Relaxed structures: Fm-3m LiBr(110) on Fm-3m K2Se(110)

2 cells of LiBr(110) on 1 of K2Se(110), with [001] along [1-10]; the film is strained by −0.8% and −0.8% in the plane and +0.6% along its normal. The learned potential PET-MAD placed the film on the substrate, for up to three pairs of terminations. DFT then relaxed up to 6 Å on each side of the interface, with the rest of the substrate held and the rest of the film rigid, and the same atoms of each slab alone.

The interface (20 Br, 14 K, 20 Li and 7 Se atoms), relaxed in r2SCAN+rVV10:
61
Lattice="5.3996 0 0 0 7.6361 0 0 0 50.4" pbc="T T F"
K 2.695 1.771 7.123
K 2.695 5.866 7.119
Se 5.392 7.634 7.26
Se 2.693 3.818 9.717
K 5.395 1.921 9.832
K 5.396 5.715 9.836
Se 0 0 12.484
K 2.7 1.909 12.484
K 2.7 5.727 12.484
K 0 1.909 15.184
Se 2.7 3.818 15.184
K 0 5.727 15.184
Se 0 0 17.883
K 2.7 1.909 17.883
K 2.7 5.727 17.883
K 0.01 1.923 20.549
K 0.011 5.689 20.539
Se 2.711 3.806 20.601
Se 0.025 7.614 23.117
K 2.723 1.779 23.273
K 2.723 5.8 23.28
Li 0.028 7.602 25.608
Br 2.734 3.779 25.823
Br 2.731 7.596 26.036
Li 0.051 3.774 26.307
Br 0.035 1.84 27.832
Li 2.737 1.814 27.806
Br 0.037 5.709 27.831
Li 2.738 5.738 27.803
Br 2.735 3.772 29.744
Li 0.037 3.773 29.789
Li 0.04 7.59 29.817
Br 2.74 7.59 29.812
Br 0.036 1.862 31.705
Li 2.736 1.862 31.705
Br 0.036 5.68 31.705
Li 2.736 5.68 31.705
Li 0.036 3.771 33.641
Br 2.736 3.771 33.641
Li 0.036 7.59 33.641
Br 2.736 7.59 33.641
Br 0.036 1.862 35.576
Li 2.736 1.862 35.576
Br 0.036 5.68 35.576
Li 2.736 5.68 35.576
Li 0.036 3.771 37.512
Br 2.736 3.771 37.512
Li 0.036 7.59 37.512
Br 2.736 7.59 37.512
Li 2.734 1.867 39.346
Li 2.734 5.685 39.346
Br 0.037 1.86 39.431
Br 0.037 5.678 39.431
Br 2.736 3.774 41.319
Br 2.736 7.592 41.319
Li 0.038 3.78 41.544
Li 0.038 7.598 41.544
Li 2.735 1.865 42.957
Li 2.735 5.683 42.957
Br 0.035 1.866 43.335
Br 0.035 5.684 43.335

The strained slab of Fm-3m LiBr(110) alone (20 Br and 20 Li atoms), relaxed in r2SCAN+rVV10:
40
Lattice="5.3996 0 0 0 7.6361 0 0 0 30.72" pbc="T T F"
Br 2.741 3.762 6.635
Br 2.741 7.58 6.635
Li 0.039 3.763 7.01
Li 0.039 7.582 7.01
Li 2.74 1.855 8.426
Li 2.74 5.673 8.426
Br 0.04 1.854 8.65
Br 0.04 5.672 8.65
Br 2.738 3.761 10.535
Br 2.738 7.579 10.535
Li 0.039 3.767 10.617
Li 0.039 7.585 10.617
Br 0.041 1.854 12.455
Li 2.741 1.854 12.455
Br 0.041 5.672 12.455
Li 2.741 5.672 12.455
Li 0.041 3.763 14.391
Br 2.741 3.763 14.391
Li 0.041 7.581 14.391
Br 2.741 7.581 14.391
Br 0.041 1.854 16.326
Li 2.741 1.854 16.326
Br 0.041 5.672 16.326
Li 2.741 5.672 16.326
Li 0.041 3.763 18.262
Br 2.741 3.763 18.262
Li 0.041 7.581 18.262
Br 2.741 7.581 18.262
Li 2.739 1.859 20.096
Li 2.739 5.677 20.096
Br 0.042 1.851 20.181
Br 0.042 5.669 20.181
Br 2.74 3.766 22.07
Br 2.74 7.584 22.07
Li 0.042 3.772 22.294
Li 0.042 7.59 22.294
Li 2.74 1.857 23.707
Li 2.74 5.675 23.707
Br 0.039 1.858 24.085
Br 0.039 5.676 24.085
